Relaxed structures from a DFT study of Sc on Ru's site at the basal ⟨a⟩ edge dislocation in Ru (P63/mmc)

They can include metastable forms and reference structures, such as a clean host or a free molecule. Learned potentials proposed many of the starting structures, and made any amorphous part.

The defect in the dipole's cell (Ru743Sc), relaxed in PBEsol with the first 500 atoms held:
744
Lattice="41.8698 0 0 0.0729 25.5336 2.3305 0 0 9.3219" pbc="T T T"
Ru 9.901 5.577 0.554
Ru 15.733 1.311 0.733
Ru 7.262 1.406 0.698
Ru 10.095 1.443 0.69
Ru 12.938 1.419 0.696
Ru 16.022 5.474 0.738
Ru 13.245 5.621 0.669
Ru 26.88 0.746 0.822
Ru 29.653 0.678 0.839
Ru 24.102 0.865 0.804
Ru 21.319 1.009 0.784
Ru 18.534 1.159 0.763
Ru 26.981 4.971 0.786
Ru 24.264 5.072 0.781
Ru 21.541 5.201 0.775
Ru 18.815 5.339 0.767
Ru 8.628 3.496 1.405
Ru 11.547 3.532 1.365
Ru 31.076 15.544 1.428
Ru 28.512 15.559 1.446
Ru 20.036 3.173 1.536
Ru 17.249 3.324 1.504
Ru 14.428 3.473 1.461
Ru 25.691 7.139 1.548
Ru 28.376 7.061 1.546
Ru 28.44 11.312 1.517
Ru 25.809 11.398 1.529
Ru 23.187 11.537 1.545
Ru 25.926 15.669 1.498
Ru 23.345 15.846 1.531
Ru 28.304 2.821 1.577
Ru 25.554 2.906 1.566
Ru 22.799 3.031 1.552
Ru 23.013 7.254 1.551
Ru 20.35 7.39 1.56
Ru 17.712 7.539 1.58
Ru 15.136 7.723 1.636
Ru 20.576 11.691 1.563
Ru 17.971 11.848 1.583
Ru 15.368 11.998 1.605
Ru 7.533 12.089 1.621
Ru 10.146 12.115 1.636
Ru 12.755 12.094 1.623
Ru 20.738 16.004 1.55
Ru 18.112 16.15 1.561
Ru 4.835 16.262 1.568
Ru 7.493 16.35 1.574
Ru 15.468 16.273 1.569
Ru 10.153 16.38 1.577
Ru 12.812 16.356 1.575
Ru 12.62 7.874 1.74
Ru 10.159 7.818 1.769
Ru 11.422 5.6 2.842
Ru 8.68 5.588 2.918
Ru 28.592 17.646 2.932
Ru 31.086 17.719 2.886
Ru 33.555 17.657 2.933
Ru 8.665 1.425 3.028
Ru 11.523 1.447 3.008
Ru 14.332 1.374 3.049
Ru 28.467 13.443 3.032
Ru 26.085 17.808 3.018
Ru 36.075 17.835 3.034
Ru 25.491 0.802 3.143
Ru 22.711 0.936 3.125
Ru 19.927 1.083 3.104
Ru 17.135 1.235 3.081
Ru 28.34 4.937 3.118
Ru 25.622 5.018 3.114
Ru 22.904 5.135 3.109
Ru 20.179 5.269 3.102
Ru 17.424 5.408 3.087
Ru 14.637 5.551 3.055
Ru 28.409 9.181 3.082
Ru 25.753 9.265 3.088
Ru 23.11 9.389 3.096
Ru 20.483 9.535 3.108
Ru 17.877 9.694 3.126
Ru 25.853 13.541 3.052
Ru 23.251 13.691 3.074
Ru 20.646 13.848 3.094
Ru 18.035 14.002 3.112
Ru 15.413 14.139 3.127
Ru 7.516 14.218 3.138
Ru 12.781 14.225 3.141
Ru 10.149 14.255 3.145
Ru 23.505 17.998 3.076
Ru 38.666 18.003 3.083
Ru 20.871 18.149 3.099
Ru 41.309 18.143 3.099
Ru 2.106 18.274 3.105
Ru 18.208 18.285 3.106
Ru 4.784 18.389 3.108
Ru 15.529 18.399 3.109
Ru 7.47 18.469 3.11
Ru 10.157 18.503 3.111
Ru 12.845 18.476 3.11
Ru 23.964 22.217 3.147
Ru 21.185 22.365 3.122
Ru 1.918 22.499 3.104
Ru 18.419 22.509 3.104
Ru 4.67 22.621 3.091
Ru 15.664 22.633 3.09
Ru 7.418 22.709 3.08
Ru 10.166 22.745 3.076
Ru 12.916 22.717 3.08
Ru 28.269 0.706 3.165
Ru 15.295 9.866 3.158
Ru 7.577 9.971 3.202
Ru 10.145 9.992 3.228
Ru 12.716 9.982 3.209
Ru 26.804 22.048 3.212
Ru 35.439 22.073 3.187
Ru 29.651 22.044 3.258
Ru 32.563 22.01 3.283
Ru 10.095 3.496 3.707
Ru 12.965 3.523 3.729
Ru 15.847 3.402 3.819
Ru 7.219 3.535 3.766
Ru 29.798 15.538 3.765
Ru 32.359 15.541 3.765
Ru 27.219 15.601 3.803
Ru 24.638 15.758 3.849
Ru 6.004 24.78 3.836
Ru 14.339 24.794 3.835
Ru 8.776 24.852 3.818
Ru 11.563 24.857 3.816
Ru 26.929 2.857 3.902
Ru 24.178 2.965 3.89
Ru 21.42 3.101 3.875
Ru 18.645 3.248 3.851
Ru 27.032 7.095 3.877
Ru 24.351 7.192 3.88
Ru 21.679 7.32 3.885
Ru 19.028 7.463 3.896
Ru 16.419 7.627 3.931
Ru 27.124 11.348 3.852
Ru 24.496 11.463 3.868
Ru 21.881 11.614 3.884
Ru 19.273 11.769 3.903
Ru 16.671 11.926 3.925
Ru 14.065 12.057 3.946
Ru 22.046 15.927 3.871
Ru 19.427 16.079 3.886
Ru 3.511 16.205 3.895
Ru 16.792 16.215 3.895
Ru 6.163 16.311 3.901
Ru 14.141 16.321 3.902
Ru 8.823 16.374 3.906
Ru 11.482 16.376 3.906
Ru 25.163 20.055 3.914
Ru 37.018 20.067 3.911
Ru 22.414 20.2 3.89
Ru 39.795 20.197 3.889
Ru 0.649 20.329 3.881
Ru 19.677 20.339 3.882
Ru 3.369 20.455 3.876
Ru 16.955 20.466 3.876
Ru 6.086 20.557 3.871
Ru 8.803 20.618 3.868
Ru 11.521 20.618 3.868
Ru 14.239 20.567 3.871
Ru 25.485 24.225 3.919
Ru 22.684 24.381 3.895
Ru 19.899 24.53 3.872
Ru 17.116 24.674 3.852
Ru 13.884 7.835 4.021
Ru 8.841 12.116 3.961
Ru 11.449 12.112 3.962
Ru 34.244 19.921 3.964
Ru 28.156 19.956 4.011
Ru 28.278 24.123 3.964
Ru 31.118 24.094 3.968
Ru 8.9 7.882 4.086
Ru 11.399 7.853 4.086
Ru 30.942 19.965 4.109
Ru 10.269 5.571 5.209
Ru 29.826 17.681 5.232
Ru 32.326 17.655 5.23
Ru 13.051 5.58 5.301
Ru 27.34 17.704 5.299
Ru 34.816 17.721 5.333
Ru 21.319 1.009 5.445
Ru 18.533 1.158 5.423
Ru 15.732 1.314 5.398
Ru 7.263 1.408 5.362
Ru 10.099 1.441 5.35
Ru 12.938 1.415 5.354
Ru 26.981 4.971 5.446
Ru 24.264 5.072 5.442
Ru 21.542 5.2 5.436
Ru 18.805 5.34 5.428
Ru 16.055 5.485 5.403
Ru 27.08 9.217 5.416
Ru 24.429 9.324 5.422
Ru 21.794 9.461 5.431
Ru 19.177 9.613 5.447
Ru 29.773 13.424 5.356
Ru 27.157 13.481 5.372
Ru 24.552 13.614 5.393
Ru 21.949 13.77 5.415
Ru 19.341 13.926 5.434
Ru 24.804 17.913 5.388
Ru 37.364 17.922 5.394
Ru 22.193 18.076 5.422
Ru 39.986 18.074 5.423
Ru 0.77 18.21 5.434
Ru 19.542 18.219 5.433
Ru 3.444 18.335 5.437
Ru 16.87 18.346 5.438
Ru 6.126 18.435 5.439
Ru 14.188 18.442 5.44
Ru 8.813 18.493 5.441
Ru 11.502 18.498 5.441
Ru 0.54 22.431 5.442
Ru 19.799 22.439 5.442
Ru 3.295 22.563 5.428
Ru 17.041 22.574 5.428
Ru 6.044 22.671 5.416
Ru 8.793 22.734 5.408
Ru 11.54 22.739 5.406
Ru 14.29 22.681 5.415
Ru 26.879 0.745 5.482
Ru 29.655 0.68 5.501
Ru 24.102 0.865 5.465
Ru 16.585 9.782 5.469
Ru 14.003 9.938 5.516
Ru 16.725 14.076 5.45
Ru 6.198 14.183 5.463
Ru 8.833 14.246 5.474
Ru 14.098 14.19 5.466
Ru 11.465 14.251 5.474
Ru 25.371 22.137 5.498
Ru 36.843 22.145 5.501
Ru 22.573 22.291 5.466
Ru 8.864 9.995 5.552
Ru 11.425 9.997 5.553
Ru 28.251 22.013 5.587
Ru 31.119 22.04 5.611
Ru 33.997 21.997 5.553
Ru 8.654 3.524 6.037
Ru 11.563 3.492 6.06
Ru 14.411 3.491 6.104
Ru 31.078 15.544 6.089
Ru 28.507 15.555 6.109
Ru 10.173 24.868 6.145
Ru 28.303 2.821 6.237
Ru 25.555 2.905 6.227
Ru 22.8 3.03 6.213
Ru 20.034 3.174 6.195
Ru 17.253 3.323 6.17
Ru 25.691 7.139 6.209
Ru 28.375 7.061 6.207
Ru 23.013 7.254 6.212
Ru 20.35 7.39 6.219
Ru 17.717 7.541 6.242
Ru 28.44 11.312 6.177
Ru 25.809 11.4 6.19
Ru 23.187 11.538 6.206
Ru 20.576 11.691 6.224
Ru 17.971 11.849 6.244
Ru 25.928 15.674 6.16
Ru 23.345 15.846 6.192
Ru 20.739 16.005 6.21
Ru 18.112 16.15 6.222
Ru 4.835 16.262 6.229
Ru 7.493 16.349 6.235
Ru 15.468 16.273 6.23
Ru 10.152 16.38 6.238
Ru 12.812 16.356 6.235
Ru 23.795 20.131 6.23
Ru 38.414 20.13 6.224
Ru 21.04 20.27 6.215
Ru 41.158 20.264 6.215
Ru 2.01 20.394 6.209
Ru 18.316 20.404 6.209
Ru 4.727 20.509 6.204
Ru 15.597 20.52 6.204
Ru 7.445 20.594 6.2
Ru 10.162 20.626 6.198
Ru 12.879 20.6 6.2
Ru 24.083 24.305 6.236
Ru 21.291 24.456 6.213
Ru 18.507 24.604 6.193
Ru 4.617 24.726 6.174
Ru 15.727 24.736 6.174
Ru 7.388 24.823 6.159
Ru 12.949 24.831 6.153
Ru 15.139 7.734 6.302
Ru 15.369 11.998 6.266
Ru 7.533 12.088 6.28
Ru 10.145 12.115 6.297
Ru 12.755 12.094 6.286
Ru 26.579 19.988 6.261
Ru 35.618 19.996 6.271
Ru 29.694 24.09 6.309
Ru 32.552 24.109 6.29
Ru 26.886 24.164 6.268
Ru 10.139 7.82 6.431
Ru 12.633 7.89 6.387
Ru 32.526 19.946 6.404
Ru 29.79 19.934 6.478
Ru 8.727 5.606 7.514
Ru 31.066 17.72 7.548
Ru 11.46 5.591 7.553
Ru 33.562 17.645 7.607
Ru 28.604 17.662 7.579
Ru 17.135 1.237 7.741
Ru 8.673 1.441 7.674
Ru 11.529 1.432 7.689
Ru 14.325 1.382 7.705
Ru 14.614 5.551 7.693
Ru 28.409 9.181 7.743
Ru 25.753 9.266 7.749
Ru 28.466 13.443 7.695
Ru 25.854 13.541 7.713
Ru 23.251 13.691 7.735
Ru 26.087 17.817 7.684
Ru 36.074 17.832 7.694
Ru 23.509 18.001 7.739
Ru 38.669 18.001 7.742
Ru 7.418 22.709 7.742
Ru 10.167 22.744 7.737
Ru 12.915 22.716 7.74
Ru 28.265 0.705 7.822
Ru 25.493 0.8 7.807
Ru 22.712 0.935 7.785
Ru 19.926 1.083 7.765
Ru 28.34 4.937 7.779
Ru 25.622 5.018 7.775
Ru 22.904 5.135 7.77
Ru 20.178 5.269 7.763
Ru 17.427 5.41 7.752
Ru 23.109 9.389 7.757
Ru 20.483 9.535 7.768
Ru 17.878 9.694 7.788
Ru 15.296 9.871 7.82
Ru 20.646 13.849 7.755
Ru 18.035 14.002 7.772
Ru 15.413 14.14 7.789
Ru 7.516 14.219 7.8
Ru 12.781 14.225 7.801
Ru 10.149 14.255 7.806
Ru 20.871 18.149 7.758
Ru 41.309 18.143 7.761
Ru 2.105 18.275 7.767
Ru 18.207 18.285 7.767
Ru 4.785 18.389 7.769
Ru 15.53 18.399 7.77
Ru 7.469 18.47 7.771
Ru 10.158 18.503 7.772
Ru 12.845 18.476 7.771
Ru 23.968 22.215 7.813
Ru 21.182 22.366 7.782
Ru 1.919 22.499 7.765
Ru 18.419 22.508 7.765
Ru 4.671 22.622 7.751
Ru 15.664 22.633 7.752
Ru 7.572 9.978 7.861
Ru 10.147 9.992 7.889
Ru 12.711 9.979 7.872
Ru 32.588 22.04 7.914
Ru 26.789 22.065 7.855
Ru 35.429 22.061 7.863
Ru 29.669 22.006 7.952
Ru 7.233 3.523 8.403
Ru 10.09 3.501 8.373
Ru 12.978 3.547 8.415
Ru 29.799 15.545 8.422
Ru 32.359 15.534 8.429
Ru 21.419 3.101 8.536
Ru 18.647 3.249 8.515
Ru 15.836 3.402 8.469
Ru 27.032 7.094 8.539
Ru 24.351 7.193 8.541
Ru 21.679 7.32 8.545
Ru 27.124 11.346 8.514
Ru 24.496 11.464 8.529
Ru 21.881 11.613 8.545
Ru 27.218 15.601 8.463
Ru 24.641 15.761 8.508
Ru 22.045 15.927 8.533
Ru 19.428 16.078 8.547
Ru 39.789 20.197 8.549
Ru 0.649 20.33 8.542
Ru 19.678 20.338 8.543
Ru 3.37 20.455 8.537
Ru 16.956 20.466 8.537
Ru 6.086 20.557 8.532
Ru 8.803 20.615 8.529
Ru 11.521 20.622 8.529
Ru 14.238 20.566 8.532
Ru 19.899 24.531 8.533
Ru 17.116 24.675 8.513
Ru 6.003 24.781 8.498
Ru 8.778 24.85 8.479
Ru 14.338 24.793 8.495
Ru 11.565 24.858 8.479
Ru 26.929 2.857 8.563
Ru 24.178 2.964 8.551
Ru 19.03 7.463 8.559
Ru 16.42 7.631 8.595
Ru 19.273 11.769 8.564
Ru 16.671 11.928 8.587
Ru 8.841 12.112 8.62
Ru 11.449 12.118 8.625
Ru 14.064 12.053 8.607
Ru 3.511 16.204 8.556
Ru 16.792 16.216 8.557
Ru 6.163 16.312 8.562
Ru 14.141 16.32 8.564
Ru 8.823 16.373 8.567
Ru 11.483 16.377 8.567
Ru 27.972 19.916 8.646
Ru 34.109 19.956 8.64
Ru 25.195 20.064 8.578
Ru 37.046 20.061 8.569
Ru 22.405 20.2 8.551
Ru 28.279 24.119 8.621
Ru 31.122 24.092 8.628
Ru 25.484 24.228 8.584
Ru 22.684 24.38 8.554
Ru 13.888 7.837 8.66
Ru 8.905 7.877 8.739
Ru 11.405 7.865 8.753
Ru 31.312 19.96 8.766
Ru 29.821 17.669 9.887
Ru 32.321 17.66 9.899
Ru 29.773 13.418 10.015
Ru 27.158 13.485 10.033
Ru 27.336 17.702 9.981
Ru 34.813 17.72 9.978
Ru 24.803 17.91 10.046
Ru 27.08 9.218 10.076
Ru 24.429 9.323 10.083
Ru 21.794 9.461 10.093
Ru 19.177 9.613 10.107
Ru 16.581 9.779 10.133
Ru 24.551 13.611 10.053
Ru 21.949 13.771 10.076
Ru 19.341 13.926 10.095
Ru 16.725 14.075 10.112
Ru 6.198 14.181 10.124
Ru 8.833 14.248 10.134
Ru 11.465 14.249 10.136
Ru 14.098 14.192 10.126
Ru 37.364 17.924 10.055
Ru 22.192 18.076 10.081
Ru 39.985 18.074 10.086
Ru 0.77 18.21 10.094
Ru 19.542 18.219 10.095
Ru 3.444 18.335 10.098
Ru 16.87 18.346 10.099
Ru 6.126 18.434 10.101
Ru 14.188 18.444 10.101
Ru 8.813 18.495 10.102
Ru 11.502 18.497 10.102
Ru 22.571 22.291 10.124
Ru 0.54 22.431 10.102
Ru 19.8 22.439 10.104
Ru 3.295 22.563 10.089
Ru 17.041 22.575 10.089
Ru 6.044 22.671 10.077
Ru 8.793 22.735 10.068
Ru 11.541 22.739 10.069
Ru 14.289 22.68 10.076
Ru 14.004 9.938 10.177
Ru 8.863 10.001 10.21
Ru 11.424 9.991 10.218
Ru 28.238 21.991 10.223
Ru 33.982 22.011 10.238
Ru 25.381 22.137 10.17
Ru 36.852 22.145 10.153
Ru 31.124 22.035 10.268
Ru 4.617 24.724 10.837
Ru 15.725 24.739 10.833
Ru 7.392 24.823 10.816
Ru 12.953 24.833 10.817
Ru 10.167 24.869 10.807
Ru 26.602 19.988 10.945
Ru 35.639 19.993 10.914
Ru 23.791 20.129 10.887
Ru 38.411 20.131 10.888
Ru 21.041 20.27 10.877
Ru 41.159 20.264 10.876
Ru 2.01 20.394 10.87
Ru 18.316 20.404 10.87
Ru 4.728 20.509 10.865
Ru 15.597 20.52 10.865
Ru 7.445 20.593 10.861
Ru 10.162 20.626 10.859
Ru 12.88 20.6 10.861
Ru 26.892 24.157 10.934
Ru 24.082 24.303 10.898
Ru 21.292 24.456 10.874
Ru 18.506 24.604 10.854
Ru 29.687 24.105 10.951
Ru 32.544 24.093 10.967
Ru 29.75 19.946 11.086
Ru 32.478 19.928 11.131
Ru 4.473 1.297 0.74
Ru 4.178 5.47 0.749
Ru 7.105 5.578 0.681
Ru 32.439 0.683 0.838
Ru 35.212 0.748 0.82
Ru 37.987 0.862 0.806
Ru 40.77 1.002 0.787
Ru 1.68 1.147 0.763
Ru 29.697 4.914 0.788
Ru 32.412 4.918 0.788
Ru 35.129 4.974 0.784
Ru 37.844 5.066 0.786
Ru 40.576 5.191 0.78
Ru 1.435 5.333 0.766
Ru 0.198 3.165 1.538
Ru 2.967 3.31 1.514
Ru 5.79 3.47 1.456
Ru 31.06 7.032 1.546
Ru 33.743 7.064 1.547
Ru 31.071 11.281 1.512
Ru 33.704 11.316 1.518
Ru 36.335 11.409 1.531
Ru 38.962 11.545 1.547
Ru 33.65 15.556 1.456
Ru 36.23 15.686 1.505
Ru 38.817 15.854 1.536
Ru 31.049 2.79 1.581
Ru 33.798 2.823 1.576
Ru 36.542 2.904 1.567
Ru 39.3 3.03 1.555
Ru 36.435 7.143 1.553
Ru 39.115 7.256 1.551
Ru 41.782 7.387 1.56
Ru 2.56 7.53 1.576
Ru 5.152 7.699 1.622
Ru 41.581 11.692 1.561
Ru 2.318 11.838 1.581
Ru 4.922 11.985 1.602
Ru 41.43 16 1.55
Ru 2.191 16.14 1.561
Ru 7.664 7.888 1.708
Ru 5.602 5.536 3.047
Ru 31.077 13.42 3.021
Ru 33.688 13.447 3.037
Ru 36.597 0.798 3.143
Ru 39.379 0.935 3.124
Ru 0.292 1.072 3.104
Ru 3.074 1.221 3.083
Ru 5.877 1.365 3.051
Ru 31.055 4.909 3.119
Ru 33.773 4.939 3.117
Ru 36.486 5.013 3.114
Ru 39.209 5.141 3.123
Ru 0.069 5.259 3.103
Ru 2.806 5.4 3.093
Ru 31.067 9.157 3.079
Ru 33.727 9.186 3.082
Ru 36.382 9.278 3.089
Ru 39.031 9.385 3.108
Ru 41.665 9.541 3.107
Ru 2.406 9.683 3.122
Ru 36.299 13.555 3.052
Ru 38.905 13.692 3.079
Ru 41.516 13.851 3.094
Ru 2.26 13.992 3.111
Ru 4.884 14.128 3.126
Ru 38.25 22.215 3.148
Ru 41.03 22.36 3.12
Ru 31.044 0.667 3.172
Ru 33.828 0.708 3.159
Ru 4.993 9.85 3.151
Ru 4.376 3.385 3.818
Ru 37.758 7.195 3.844
Ru 40.467 7.321 3.848
Ru 29.756 11.286 3.844
Ru 32.388 11.29 3.844
Ru 34.941 15.611 3.812
Ru 29.677 2.797 3.911
Ru 32.424 2.799 3.91
Ru 35.17 2.858 3.902
Ru 37.924 2.95 3.88
Ru 40.679 3.083 3.865
Ru 1.579 3.237 3.858
Ru 29.719 7.038 3.876
Ru 32.403 7.041 3.876
Ru 35.094 7.098 3.877
Ru 1.236 7.457 3.894
Ru 3.862 7.609 3.921
Ru 35.022 11.354 3.855
Ru 37.654 11.488 3.859
Ru 40.272 11.631 3.875
Ru 1.015 11.766 3.901
Ru 3.619 11.915 3.923
Ru 6.226 12.044 3.942
Ru 37.52 15.777 3.852
Ru 40.12 15.931 3.873
Ru 0.873 16.074 3.887
Ru 36.745 24.234 3.92
Ru 39.541 24.377 3.893
Ru 0.452 24.522 3.873
Ru 3.23 24.661 3.855
Ru 6.408 7.81 3.983
Ru 33.952 24.123 3.957
Ru 40.77 1.004 5.446
Ru 1.684 1.145 5.425
Ru 4.474 1.294 5.398
Ru 29.698 4.918 5.45
Ru 32.41 4.916 5.449
Ru 35.126 4.966 5.446
Ru 37.827 5.022 5.432
Ru 40.598 5.151 5.427
Ru 1.433 5.328 5.428
Ru 4.209 5.464 5.407
Ru 6.975 5.612 5.357
Ru 29.738 9.161 5.411
Ru 32.393 9.161 5.411
Ru 35.053 9.228 5.415
Ru 37.692 9.384 5.412
Ru 40.367 9.521 5.418
Ru 1.107 9.612 5.444
Ru 32.379 13.42 5.356
Ru 34.993 13.495 5.375
Ru 37.603 13.622 5.396
Ru 40.211 13.776 5.416
Ru 0.954 13.923 5.434
Ru 3.571 14.063 5.449
Ru 32.44 0.68 5.499
Ru 35.208 0.746 5.481
Ru 37.988 0.865 5.464
Ru 3.708 9.762 5.466
Ru 6.281 9.925 5.505
Ru 39.644 22.29 5.46
Ru 5.781 3.459 6.131
Ru 33.645 15.563 6.115
Ru 31.05 2.79 6.241
Ru 33.794 2.821 6.239
Ru 36.536 2.893 6.234
Ru 39.3 3.042 6.215
Ru 0.204 3.154 6.206
Ru 2.974 3.311 6.171
Ru 31.063 7.032 6.207
Ru 33.747 7.065 6.204
Ru 36.392 7.138 6.214
Sc 39.114 7.255 6.214
Ru 41.824 7.388 6.226
Ru 2.56 7.528 6.231
Ru 31.071 11.28 6.172
Ru 33.701 11.319 6.18
Ru 36.329 11.422 6.197
Ru 38.962 11.53 6.207
Ru 41.585 11.704 6.228
Ru 2.321 11.84 6.242
Ru 36.231 15.687 6.167
Ru 38.818 15.84 6.194
Ru 41.43 16.003 6.213
Ru 2.19 16.14 6.222
Ru 38.147 24.303 6.235
Ru 40.93 24.448 6.214
Ru 1.842 24.591 6.195
Ru 5.149 7.696 6.281
Ru 4.922 11.985 6.263
Ru 35.339 24.162 6.268
Ru 7.672 7.877 6.383
Ru 3.075 1.222 7.745
Ru 5.873 1.362 7.714
Ru 5.579 5.54 7.725
Ru 31.068 9.156 7.74
Ru 33.727 9.185 7.744
Ru 36.395 9.264 7.745
Ru 31.075 13.421 7.682
Ru 33.687 13.446 7.696
Ru 36.301 13.546 7.716
Ru 38.905 13.699 7.739
Ru 31.05 0.666 7.833
Ru 33.824 0.709 7.825
Ru 36.599 0.807 7.803
Ru 39.379 0.935 7.787
Ru 0.289 1.077 7.766
Ru 31.057 4.909 7.779
Ru 33.772 4.939 7.78
Ru 36.5 5.027 7.771
Ru 39.212 5.087 7.797
Ru 0.052 5.272 7.761
Ru 2.81 5.4 7.754
Ru 39.029 9.45 7.781
Ru 41.654 9.523 7.763
Ru 2.406 9.685 7.784
Ru 4.992 9.847 7.811
Ru 41.514 13.841 7.757
Ru 2.26 13.992 7.772
Ru 4.883 14.127 7.787
Ru 38.256 22.218 7.805
Ru 41.027 22.357 7.782
Ru 40.693 3.084 8.541
Ru 1.578 3.241 8.516
Ru 4.369 3.386 8.487
Ru 29.719 7.039 8.538
Ru 32.403 7.04 8.538
Ru 35.092 7.099 8.54
Ru 29.756 11.288 8.504
Ru 32.387 11.287 8.505
Ru 35.022 11.351 8.514
Ru 37.644 11.486 8.535
Ru 40.28 11.631 8.547
Ru 34.939 15.61 8.472
Ru 37.52 15.773 8.514
Ru 40.121 15.931 8.534
Ru 0.873 16.071 8.548
Ru 0.451 24.519 8.535
Ru 3.231 24.662 8.516
Ru 29.677 2.797 8.571
Ru 32.423 2.799 8.572
Ru 35.173 2.862 8.562
Ru 37.91 2.951 8.555
Ru 37.75 7.193 8.574
Ru 40.477 7.323 8.581
Ru 1.24 7.457 8.554
Ru 3.862 7.607 8.585
Ru 1.014 11.762 8.562
Ru 3.619 11.912 8.582
Ru 6.224 12.047 8.604
Ru 33.954 24.126 8.622
Ru 36.746 24.228 8.579
Ru 39.542 24.389 8.555
Ru 6.411 7.811 8.659
Ru 32.38 13.423 10.019
Ru 34.996 13.488 10.036
Ru 29.737 9.16 10.072
Ru 32.396 9.162 10.072
Ru 35.054 9.223 10.075
Ru 37.708 9.337 10.086
Ru 40.351 9.471 10.095
Ru 1.106 9.608 10.103
Ru 3.703 9.764 10.126
Ru 37.603 13.626 10.06
Ru 40.21 13.777 10.081
Ru 0.953 13.92 10.095
Ru 3.57 14.063 10.11
Ru 39.642 22.288 10.123
Ru 6.284 9.924 10.167
Ru 35.345 24.167 10.926
Ru 38.144 24.304 10.896
Ru 40.932 24.448 10.874
Ru 1.841 24.592 10.855
